Relaxed structures from a DFT study of Se on S's site at the I2 stacking fault on (0001) in CdS (P63mc)

They can include metastable forms and reference structures, such as a clean host or a free molecule. Learned potentials proposed many of the starting structures, and made any amorphous part.

A guest at one site (Cd96S95Se), relaxed in r2SCAN:
192
Lattice="12.4917 -7.2121 0 0 14.4242 0 -2.082 -1.202 27.0713" pbc="T T T"
S 6.248 -3.607 2.542
S 10.409 -3.605 2.54
S 0 0 2.545
S 4.165 0 2.543
S 8.33 -0.001 2.542
S 2.082 3.606 2.543
S 6.248 3.607 2.539
S 10.408 3.605 2.542
S 0 7.214 2.542
S 4.164 7.214 2.542
S 8.327 7.211 2.542
S 2.083 10.816 2.54
Cd 10.408 -6.009 3.371
Cd 4.165 -2.407 3.371
Cd 8.328 -2.404 3.377
Cd 2.083 1.202 3.377
Cd 6.248 1.203 3.371
Cd 10.41 1.202 3.377
Cd -0.001 4.809 3.371
Cd 4.167 4.809 3.371
Cd 8.328 4.808 3.377
Cd 2.082 8.414 3.377
Cd 6.246 8.414 3.377
Cd 0 12.017 3.371
S 10.404 -6.007 5.919
S 4.164 -2.411 5.919
S 8.328 -2.404 5.925
S 2.083 1.202 5.926
S 6.252 1.205 5.918
S 10.41 1.202 5.925
S -0.005 4.811 5.919
S 4.17 4.811 5.919
S 8.329 4.808 5.925
S 2.082 8.413 5.925
S 6.246 8.414 5.925
S 0.001 12.013 5.919
Cd -0.008 -0.005 6.739
Cd 4.173 -0.005 6.739
Cd 2.082 3.615 6.739
Cd 6.247 -3.607 6.759
Cd 10.41 -3.606 6.76
Cd 8.329 -0.001 6.759
Cd 6.247 3.606 6.76
Cd 10.41 3.605 6.759
Cd 0 7.212 6.759
Cd 4.164 7.212 6.759
Cd 8.328 7.211 6.759
Cd 2.082 10.817 6.76
S 6.247 -3.606 9.308
S 10.41 -3.606 9.309
S -0.015 -0.009 9.286
S 4.18 -0.009 9.286
S 8.329 -0.001 9.307
S 2.082 3.624 9.286
S 6.246 3.606 9.309
S 10.409 3.606 9.307
S 0.001 7.213 9.307
S 4.164 7.213 9.307
S 8.328 7.211 9.307
S 2.082 10.818 9.309
Cd 2.082 1.202 10.049
Cd 10.41 -6.009 10.142
Cd 4.164 -2.405 10.142
Cd 8.328 -2.404 10.142
Cd 6.247 1.203 10.142
Cd 10.41 1.202 10.137
Cd -0.001 4.808 10.142
Cd 4.165 4.808 10.142
Cd 8.329 4.808 10.142
Cd 2.082 8.413 10.142
Cd 6.246 8.414 10.137
Cd 0.001 12.019 10.142
S 10.384 -6.01 12.692
S 4.178 -2.427 12.692
S 8.323 -2.401 12.692
Se 2.083 1.202 12.69
S 6.272 1.202 12.692
S 10.41 1.202 12.687
S -0.012 4.83 12.692
S 4.177 4.831 12.692
S 8.333 4.811 12.692
S 2.082 8.408 12.692
S 6.246 8.414 12.687
S -0.013 11.997 12.692
Cd 8.313 -4.801 13.533
Cd 6.242 -1.2 13.533
Cd 10.396 -1.193 13.534
Cd 8.344 2.411 13.533
Cd 2.082 6.005 13.533
Cd 6.261 6.019 13.534
Cd 10.414 6.012 13.532
Cd -0.001 9.598 13.533
Cd 4.166 9.598 13.534
Cd 2.082 -1.284 13.56
Cd -0.07 2.445 13.56
Cd 4.235 2.445 13.561
S 8.324 -4.805 16.083
S 2.082 -1.218 16.105
S 6.245 -1.202 16.082
S 10.405 -1.2 16.083
S -0.013 2.411 16.105
S 4.178 2.412 16.105
S 8.333 2.407 16.083
S 2.082 6.008 16.082
S 6.252 6.012 16.083
S 10.411 6.01 16.082
S 0.002 9.61 16.083
S 4.163 9.61 16.083
Cd 6.241 -3.606 16.921
Cd 10.397 -3.599 16.936
Cd 0.001 0 16.92
Cd 4.164 0 16.919
Cd 8.325 0.004 16.921
Cd 2.082 3.605 16.919
Cd 6.26 3.614 16.936
Cd 10.416 3.606 16.921
Cd -0.002 7.207 16.921
Cd 4.166 7.207 16.921
Cd 8.332 7.216 16.921
Cd 2.082 10.802 16.936
S 6.245 -3.606 19.469
S 10.406 -3.604 19.481
S 0.001 0 19.47
S 4.164 0 19.469
S 8.327 0.001 19.469
S 2.082 3.605 19.469
S 6.25 3.608 19.481
S 10.412 3.606 19.469
S 0 7.21 19.469
S 4.165 7.21 19.469
S 8.33 7.213 19.469
S 2.082 10.813 19.481
Cd 8.324 -4.809 20.307
Cd 2.082 -1.202 20.302
Cd 6.245 -1.202 20.303
Cd 10.408 -1.199 20.306
Cd 0 2.404 20.302
Cd 4.164 2.404 20.302
Cd 8.333 2.404 20.306
Cd 2.082 6.008 20.303
Cd 6.248 6.014 20.306
Cd 10.411 6.01 20.304
Cd -0.002 9.612 20.307
Cd 4.167 9.612 20.306
S 8.327 -4.809 22.854
S 2.082 -1.202 22.851
S 6.246 -1.202 22.851
S 10.41 -1.201 22.854
S 0.001 2.404 22.851
S 4.164 2.404 22.851
S 8.33 2.404 22.854
S 2.083 6.01 22.851
S 6.247 6.011 22.854
S 10.41 6.01 22.852
S 0 9.615 22.854
S 4.165 9.615 22.853
Cd 6.246 -3.605 23.685
Cd 10.411 -3.606 23.684
Cd 0.001 0 23.684
Cd 4.164 0 23.684
Cd 8.327 0 23.686
Cd 2.082 3.605 23.684
Cd 6.246 3.606 23.682
Cd 10.41 3.607 23.687
Cd 0.001 7.211 23.685
Cd 4.164 7.211 23.686
Cd 8.329 7.212 23.687
Cd 2.083 10.818 23.684
S 6.246 -3.606 26.233
S 10.411 -3.606 26.232
S 0 0 26.233
S 4.164 -0.001 26.232
S 8.328 0 26.233
S 2.082 3.606 26.232
S 6.247 3.606 26.23
S 10.41 3.606 26.235
S 0.001 7.211 26.233
S 4.164 7.212 26.233
S 8.329 7.211 26.235
S 2.083 10.818 26.232
Cd 4.164 -4.809 27.065
Cd 8.328 -4.808 27.063
Cd -2.081 -1.202 27.068
Cd 2.082 -1.202 27.066
Cd 6.246 -1.202 27.066
Cd 0 2.404 27.066
Cd 4.165 2.404 27.062
Cd 8.327 2.404 27.065
Cd -2.082 6.01 27.065
Cd 2.082 6.01 27.066
Cd 6.246 6.009 27.065
Cd 0.001 9.615 27.063

A guest at one site (Cd96S95Se), relaxed in r2SCAN:
192
Lattice="12.4917 -7.2121 0 0 14.4242 0 -2.082 -1.202 27.0713" pbc="T T T"
Cd 6.246 -3.606 -0.001
Cd 10.41 -3.606 -0.002
Cd 0 0 0
Cd 0 7.212 -0.002
Cd 2.082 10.818 -0.002
S 6.246 -3.606 2.546
S 10.41 -3.606 2.545
S 0 0 2.548
S 4.165 0 2.544
S 8.328 0 2.544
S 2.083 3.607 2.544
S 6.246 3.606 2.544
S 10.409 3.606 2.542
S 0.001 7.212 2.546
S 4.164 7.212 2.544
S 8.328 7.211 2.542
S 2.082 10.819 2.545
Cd 10.408 -6.01 3.377
Cd 4.164 -2.404 3.378
Cd 8.329 -2.404 3.377
Cd 2.083 1.202 3.376
Cd 6.246 1.202 3.377
Cd 10.41 1.203 3.376
Cd 0 4.808 3.378
Cd 4.164 4.808 3.377
Cd 8.328 4.808 3.377
Cd 2.082 8.415 3.377
Cd 6.247 8.414 3.376
Cd -0.001 12.019 3.377
S 10.407 -6.009 5.925
S 4.164 -2.406 5.926
S 8.329 -2.406 5.925
S 2.082 1.202 5.925
S 6.247 1.202 5.925
S 10.412 1.203 5.924
S -0.001 4.809 5.926
S 4.164 4.809 5.925
S 8.33 4.809 5.925
S 2.08 8.416 5.925
S 6.248 8.416 5.924
S 0 12.017 5.925
Cd 6.246 -3.606 6.761
Cd 10.41 -3.606 6.761
Cd -0.003 -0.002 6.751
Cd 4.164 -0.001 6.756
Cd 8.331 -0.002 6.751
Cd 2.081 3.607 6.755
Cd 6.248 3.607 6.755
Cd 10.41 3.606 6.761
Cd 0.001 7.212 6.761
Cd 4.165 7.216 6.751
Cd 8.327 7.212 6.761
Cd 2.082 10.819 6.761
S 6.247 -3.603 9.309
S 10.412 -3.608 9.309
S -0.008 -0.005 9.298
S 4.164 0 9.304
S 8.337 -0.005 9.299
S 2.082 3.607 9.304
S 6.247 3.607 9.303
S 10.408 3.605 9.31
S 0.003 7.212 9.309
S 4.164 7.223 9.299
S 8.326 7.212 9.309
S 2.082 10.821 9.309
Cd 10.408 -6.011 10.141
Cd 4.164 -2.402 10.142
Cd 8.331 -2.405 10.141
Cd 2.073 1.197 10.119
Cd 6.255 1.197 10.119
Cd 10.412 1.201 10.141
Cd 0.002 4.808 10.142
Cd 4.164 4.819 10.12
Cd 8.327 4.808 10.142
Cd 2.083 8.417 10.141
Cd 6.246 8.417 10.141
Cd -0.002 12.02 10.141
S 10.409 -6.012 12.69
S 4.164 -2.404 12.692
S 8.33 -2.404 12.69
S 2.066 1.193 12.667
S 6.262 1.193 12.667
S 10.411 1.2 12.69
S 0 4.808 12.692
S 4.164 4.826 12.667
S 8.328 4.808 12.692
S 2.083 8.416 12.69
S 6.245 8.416 12.69
S -0.002 12.021 12.69
Cd 4.164 2.404 13.434
Cd 8.328 -4.808 13.523
Cd 2.082 -1.203 13.527
Cd 6.246 -1.203 13.527
Cd 10.41 -1.202 13.531
Cd 0 2.405 13.527
Cd 8.329 2.404 13.527
Cd 2.082 6.011 13.527
Cd 6.247 6.011 13.527
Cd 10.41 6.01 13.531
Cd 0 9.616 13.523
Cd 4.164 9.617 13.531
S 8.328 -4.808 16.072
S 2.068 -1.224 16.077
S 6.26 -1.224 16.077
S 10.405 -1.199 16.081
S -0.027 2.403 16.077
Se 4.164 2.404 16.074
S 8.354 2.403 16.077
S 2.07 6.033 16.077
S 6.258 6.033 16.077
S 10.414 6.013 16.081
S 0 9.616 16.072
S 4.164 9.611 16.081
Cd 6.248 -3.623 16.921
Cd 10.394 -3.6 16.921
Cd 4.164 -0.083 16.945
Cd 0.004 0.002 16.923
Cd 8.323 0.002 16.923
Cd 2.011 3.647 16.945
Cd 6.317 3.647 16.945
Cd 10.425 3.612 16.921
Cd -0.013 7.222 16.921
Cd 4.164 7.207 16.923
Cd 8.341 7.222 16.921
Cd 2.079 10.801 16.921
S 6.246 -3.61 19.47
S 10.407 -3.605 19.47
S 0.001 0.001 19.471
S 4.164 -0.015 19.489
S 8.326 0.001 19.471
S 2.069 3.613 19.488
S 6.259 3.613 19.489
S 10.413 3.607 19.47
S -0.003 7.214 19.47
S 4.164 7.21 19.471
S 8.33 7.214 19.47
S 2.082 10.815 19.47
Cd 8.328 -4.808 20.307
Cd 2.075 -1.209 20.314
Cd 6.252 -1.209 20.313
Cd 10.408 -1.201 20.304
Cd -0.009 2.402 20.314
Cd 4.164 2.404 20.281
Cd 8.337 2.402 20.313
Cd 2.079 6.019 20.313
Cd 6.248 6.019 20.313
Cd 10.411 6.011 20.304
Cd 0 9.616 20.307
Cd 4.164 9.614 20.304
S 4.164 2.404 22.838
S 8.328 -4.808 22.855
S 2.079 -1.203 22.86
S 6.248 -1.204 22.86
S 10.41 -1.202 22.853
S -0.003 2.403 22.86
S 8.33 2.403 22.86
S 2.082 6.013 22.86
S 6.246 6.013 22.86
S 10.409 6.01 22.853
S 0 9.616 22.855
S 4.164 9.617 22.853
Cd 6.245 -3.608 23.689
Cd 10.408 -3.605 23.689
Cd -0.002 -0.001 23.691
Cd 4.164 0.004 23.681
Cd 8.33 -0.001 23.69
Cd 2.085 3.604 23.681
Cd 6.242 3.604 23.68
Cd 10.411 3.608 23.689
Cd -0.002 7.213 23.689
Cd 4.164 7.215 23.69
Cd 8.33 7.213 23.689
Cd 2.082 10.816 23.689
S 6.246 -3.607 26.237
S 10.41 -3.606 26.237
S 0 0 26.239
S 4.164 0.001 26.231
S 8.328 0 26.238
S 2.083 3.605 26.231
S 6.245 3.605 26.23
S 10.41 3.607 26.237
S 0 7.212 26.237
S 4.164 7.212 26.238
S 8.329 7.212 26.237
S 2.082 10.818 26.237
Cd 2.084 -1.201 27.067
Cd 6.244 -1.201 27.067
Cd 0.001 2.405 27.067
Cd 4.164 2.404 27.067
Cd 8.326 2.405 27.065
Cd 2.082 6.008 27.067
Cd 6.246 6.008 27.065

A guest at one site (Cd96S95Se), relaxed in r2SCAN:
192
Lattice="12.4917 -7.2121 0 0 14.4242 0 -2.082 -1.202 27.0713" pbc="T T T"
S 6.246 -3.606 2.543
S 10.41 -3.599 2.535
S 0 0 2.541
S 4.171 -0.004 2.535
S 8.328 0 2.542
S 2.083 3.613 2.535
S 6.247 3.606 2.543
S 10.404 3.602 2.535
S 0 7.211 2.543
S 4.164 7.212 2.542
S 8.322 7.208 2.535
S 2.088 10.814 2.535
Cd 10.402 -6.005 3.353
Cd 4.164 -2.404 3.378
Cd 8.327 -2.404 3.376
Cd 2.091 1.207 3.353
Cd 6.247 1.203 3.376
Cd 10.41 1.201 3.376
Cd 0 4.807 3.378
Cd 4.165 4.808 3.376
Cd 8.329 4.808 3.378
Cd 2.082 8.413 3.376
Cd 6.245 8.415 3.376
Cd 0 12.01 3.353
S 10.396 -6.001 5.899
S 4.161 -2.402 5.927
S 8.326 -2.404 5.924
S 2.098 1.211 5.899
S 6.248 1.204 5.924
S 10.412 1.199 5.924
S 0.001 4.804 5.927
S 4.167 4.808 5.924
S 8.332 4.81 5.927
S 2.081 8.412 5.925
S 6.245 8.416 5.924
S 0 12.003 5.9
Cd 0.001 0 6.667
Cd 6.244 -3.604 6.76
Cd 10.408 -3.608 6.759
Cd 4.165 0.003 6.76
Cd 8.328 0 6.756
Cd 2.085 3.604 6.759
Cd 6.249 3.608 6.76
Cd 10.413 3.604 6.76
Cd 0.001 7.209 6.76
Cd 4.165 7.212 6.756
Cd 8.329 7.216 6.759
Cd 2.08 10.816 6.76
S 6.24 -3.602 9.309
S 10.396 -3.584 9.309
Se 0.002 0 9.308
S 4.191 0.003 9.309
S 8.329 0 9.305
S 2.097 3.628 9.309
S 6.253 3.61 9.309
S 10.399 3.583 9.309
S 0.001 7.205 9.309
S 4.165 7.213 9.305
S 8.303 7.215 9.309
S 2.094 10.795 9.309
Cd 4.158 -2.4 10.144
Cd 8.313 -2.394 10.147
Cd 6.263 1.211 10.147
Cd 10.41 1.185 10.148
Cd 0.001 4.801 10.144
Cd 4.18 4.818 10.147
Cd 8.335 4.812 10.144
Cd 2.083 8.396 10.147
Cd 6.231 8.423 10.147
Cd 10.341 -5.969 10.176
Cd 2.154 1.243 10.177
Cd 0.001 11.94 10.177
S 10.397 -6.002 12.72
S 4.162 -2.402 12.694
S 8.323 -2.402 12.697
S 2.096 1.21 12.721
S 6.25 1.207 12.697
S 10.411 1.197 12.697
S 0 4.806 12.694
S 4.169 4.81 12.697
S 8.33 4.81 12.693
S 2.081 8.409 12.697
S 6.242 8.418 12.697
S 0 12.005 12.721
Cd 8.314 -4.8 13.549
Cd 2.082 -1.202 13.533
Cd 6.242 -1.197 13.532
Cd 10.409 -1.207 13.532
Cd 0 2.405 13.534
Cd 4.178 2.413 13.549
Cd 8.333 2.406 13.532
Cd 2.083 6.005 13.532
Cd 6.25 6.015 13.532
Cd 10.41 6.01 13.534
Cd 0 9.601 13.549
Cd 4.159 9.618 13.532
S 8.323 -4.805 16.094
S 2.082 -1.202 16.084
S 6.244 -1.2 16.081
S 10.409 -1.204 16.082
S 0 2.404 16.084
S 4.169 2.407 16.095
S 8.33 2.405 16.082
S 2.083 6.008 16.081
S 6.248 6.012 16.081
S 10.41 6.01 16.084
S 0 9.61 16.095
S 4.162 9.617 16.082
Cd 6.24 -3.602 16.924
Cd 10.41 -3.607 16.922
Cd 0 0 16.921
Cd 4.163 0 16.921
Cd 8.328 0 16.918
Cd 2.081 3.605 16.921
Cd 6.252 3.61 16.925
Cd 10.41 3.607 16.922
Cd 0 7.205 16.924
Cd 4.164 7.212 16.918
Cd 8.329 7.212 16.922
Cd 2.082 10.819 16.922
S 6.244 -3.605 19.471
S 10.41 -3.607 19.47
S 0 0 19.469
S 4.164 0 19.469
S 8.328 0 19.466
S 2.081 3.606 19.469
S 6.248 3.607 19.472
S 10.41 3.606 19.47
S 0 7.21 19.471
S 4.164 7.212 19.466
S 8.328 7.212 19.47
S 2.082 10.818 19.47
Cd 8.327 -4.808 20.301
Cd 2.082 -1.202 20.302
Cd 6.246 -1.201 20.302
Cd 10.408 -1.202 20.301
Cd 0 2.403 20.302
Cd 4.164 2.404 20.299
Cd 8.329 2.403 20.303
Cd 2.083 6.01 20.302
Cd 6.246 6.012 20.303
Cd 10.41 6.01 20.303
Cd 0 9.615 20.301
Cd 4.163 9.615 20.301
S 8.327 -4.808 22.849
S 6.246 -1.202 22.849
S 10.409 -1.202 22.849
S 4.164 2.404 22.847
S 2.082 6.01 22.849
S 0 9.615 22.849
S 4.164 9.615 22.849
S 2.082 -1.202 22.85
S 0 2.404 22.85
S 8.329 2.403 22.851
S 6.246 6.011 22.851
S 10.41 6.01 22.851
Cd 6.245 -3.606 23.681
Cd 10.409 -3.606 23.68
Cd 0 0 23.684
Cd 4.165 0.001 23.682
Cd 8.328 -0.001 23.683
Cd 2.083 3.606 23.682
Cd 6.245 3.605 23.679
Cd 10.41 3.606 23.683
Cd 0 7.211 23.681
Cd 4.163 7.212 23.683
Cd 8.328 7.212 23.683
Cd 2.082 10.817 23.68
S 6.244 -3.605 26.229
S 10.41 -3.605 26.227
S 0.001 0 26.232
S 4.166 0.001 26.23
S 8.328 -0.003 26.231
S 2.084 3.607 26.23
S 6.245 3.605 26.227
S 10.41 3.605 26.232
S 0 7.209 26.23
S 4.162 7.213 26.231
S 8.327 7.212 26.232
S 2.083 10.817 26.227
Cd 4.164 -4.808 27.066
Cd 8.327 -4.805 27.059
Cd -2.082 -1.202 27.063
Cd 2.085 -1.204 27.059
Cd 6.246 -1.202 27.065
Cd 0 2.407 27.059
Cd 4.164 2.404 27.066
Cd 8.326 2.402 27.059
Cd -2.082 6.009 27.066
Cd 2.082 6.01 27.065
Cd 6.243 6.008 27.059
Cd 0.002 9.614 27.059

A guest at one site (Cd96S95Se), relaxed in r2SCAN:
192
Lattice="12.4917 -7.2121 0 0 14.4242 0 -2.082 -1.202 27.0713" pbc="T T T"
S 6.24 -3.602 2.545
S 10.396 -3.583 2.543
Se 0 0.001 2.539
S 4.191 0.002 2.543
S 8.328 0.001 2.538
S 2.096 3.629 2.543
S 6.252 3.611 2.545
S 10.397 3.584 2.543
S 0 7.206 2.545
S 4.164 7.213 2.538
S 8.302 7.214 2.543
S 2.094 10.796 2.542
Cd 10.34 -5.969 3.409
Cd 4.158 -2.399 3.382
Cd 8.313 -2.393 3.383
Cd 2.153 1.244 3.409
Cd 6.262 1.21 3.383
Cd 10.408 1.186 3.383
Cd 0 4.802 3.382
Cd 4.178 4.819 3.383
Cd 8.334 4.813 3.382
Cd 2.084 8.397 3.383
Cd 6.23 8.422 3.383
Cd 0 11.939 3.409
S 4.161 -2.402 5.931
S 8.324 -2.401 5.932
S 6.249 1.205 5.932
S 10.409 1.2 5.932
S 0 4.807 5.931
S 4.167 4.811 5.932
S 8.329 4.81 5.931
S 2.082 8.412 5.932
S 6.242 8.417 5.932
S 10.397 -6.002 5.952
S 2.095 1.21 5.952
S 0 12.006 5.952
Cd 0 0.001 6.744
Cd 6.243 -3.604 6.766
Cd 10.407 -3.596 6.775
Cd 4.173 -0.002 6.775
Cd 8.327 0.001 6.768
Cd 2.084 3.616 6.775
Cd 6.248 3.608 6.766
Cd 10.403 3.6 6.775
Cd 0 7.211 6.766
Cd 4.164 7.213 6.768
Cd 8.318 7.211 6.775
Cd 2.088 10.812 6.775
S 6.246 -3.605 9.314
S 10.41 -3.602 9.321
S 0 0.001 9.3
S 4.167 0 9.321
S 8.328 0.001 9.316
S 2.082 3.61 9.321
S 6.246 3.607 9.315
S 10.407 3.606 9.322
S 0 7.213 9.314
S 4.164 7.213 9.316
S 8.325 7.212 9.322
S 2.084 10.818 9.322
Cd 10.413 -6.011 10.141
Cd 8.326 -2.402 10.149
Cd 2.079 1.201 10.14
Cd 6.248 1.204 10.149
Cd 10.41 1.201 10.149
Cd 4.166 4.81 10.149
Cd 2.081 8.413 10.149
Cd 6.244 8.416 10.149
Cd 0 12.025 10.141
Cd 4.166 -2.404 10.152
Cd 0 4.812 10.151
Cd 8.325 4.808 10.152
S 10.411 -6.01 12.692
S 4.164 -2.403 12.7
S 8.327 -2.403 12.698
S 2.081 1.202 12.691
S 6.247 1.203 12.698
S 10.41 1.203 12.698
S 0 4.809 12.699
S 4.165 4.809 12.698
S 8.327 4.809 12.7
S 2.081 8.415 12.698
S 6.246 8.415 12.698
S 0 12.022 12.692
Cd 8.329 -4.808 13.53
Cd 2.081 -1.2 13.53
Cd 6.246 -1.201 13.533
Cd 10.409 -1.201 13.532
Cd 0 2.403 13.53
Cd 4.162 2.404 13.528
Cd 8.328 2.405 13.534
Cd 2.082 6.011 13.533
Cd 6.246 6.012 13.534
Cd 10.411 6.012 13.531
Cd 0 9.619 13.53
Cd 4.163 9.617 13.532
S 8.328 -4.808 16.079
S 2.081 -1.2 16.079
S 6.246 -1.201 16.081
S 10.409 -1.201 16.08
S 0 2.404 16.079
S 4.162 2.404 16.077
S 8.328 2.404 16.082
S 2.082 6.011 16.081
S 6.245 6.012 16.082
S 10.41 6.011 16.08
S -0.001 9.618 16.079
S 4.164 9.617 16.08
Cd 6.246 -3.605 16.916
Cd 10.41 -3.605 16.914
Cd 0 0.001 16.918
Cd 4.164 0.001 16.916
Cd 8.328 0 16.918
Cd 2.082 3.607 16.916
Cd 6.244 3.606 16.914
Cd 10.41 3.608 16.918
Cd 0 7.213 16.916
Cd 4.163 7.213 16.918
Cd 8.328 7.213 16.918
Cd 2.082 10.819 16.914
S 6.244 -3.604 19.464
S 10.41 -3.604 19.461
S 0 0.001 19.466
S 4.165 0.002 19.464
S 8.328 -0.002 19.465
S 2.084 3.608 19.464
S 6.244 3.606 19.462
S 10.41 3.606 19.466
S 0 7.211 19.464
S 4.162 7.214 19.465
S 8.327 7.213 19.466
S 2.083 10.818 19.461
Cd 8.327 -4.804 20.293
Cd 2.084 -1.202 20.293
Cd 6.245 -1.201 20.3
Cd 10.41 -1.202 20.3
Cd 0 2.408 20.293
Cd 4.164 2.405 20.3
Cd 8.325 2.403 20.293
Cd 2.081 6.011 20.3
Cd 6.243 6.01 20.293
Cd 10.41 6.011 20.298
Cd 0.002 9.615 20.293
Cd 4.163 9.617 20.3
S 8.327 -4.8 22.841
S 2.088 -1.204 22.841
S 6.246 -1.201 22.848
S 10.41 -1.202 22.848
S 0 2.412 22.841
S 4.164 2.405 22.848
S 8.321 2.401 22.84
S 2.082 6.011 22.848
S 6.239 6.008 22.841
S 10.41 6.011 22.847
S 0.006 9.613 22.841
S 4.163 9.617 22.848
Cd 6.244 -3.605 23.682
Cd 10.41 -3.605 23.684
Cd 0.008 0.006 23.658
Cd 4.165 0.002 23.682
Cd 8.328 0 23.682
Cd 2.083 3.607 23.682
Cd 6.246 3.607 23.684
Cd 10.409 3.597 23.658
Cd -0.001 7.212 23.682
Cd 4.163 7.214 23.681
Cd 8.319 7.218 23.659
Cd 2.082 10.819 23.683
S 6.243 -3.605 26.23
S 10.409 -3.609 26.233
S 0.016 0.01 26.205
S 4.165 0.004 26.23
S 8.329 -0.002 26.23
S 2.085 3.607 26.23
S 6.249 3.609 26.233
S 10.41 3.589 26.205
S -0.002 7.21 26.23
S 4.162 7.216 26.23
S 8.312 7.222 26.205
S 2.079 10.821 26.232
Cd 10.41 6.011 26.97
Cd 4.161 -4.805 27.067
Cd 8.325 -4.808 27.064
Cd 2.082 -1.198 27.065
Cd 6.246 -1.201 27.06
Cd 0.002 2.404 27.065
Cd 4.167 2.407 27.067
Cd 8.33 2.403 27.064
Cd -2.082 6.008 27.067
Cd 2.082 6.011 27.06
Cd 6.245 6.014 27.065
Cd -0.002 9.615 27.064
